Relaxed crystal structures

HfMoO4 (Cmmm), relaxed in r2SCAN:
{"group": "Cmmm", "cell": {"a": 6.701, "b": 6.714, "c": 3.21}, "sites": [["Hf", "2a", 0, 0, 0], ["Mo", "2c", 0.5, 0, 0.5], ["O", "4h", 0.198, 0, 0.5], ["O", "4i", 0, 0.3121, 0]]}
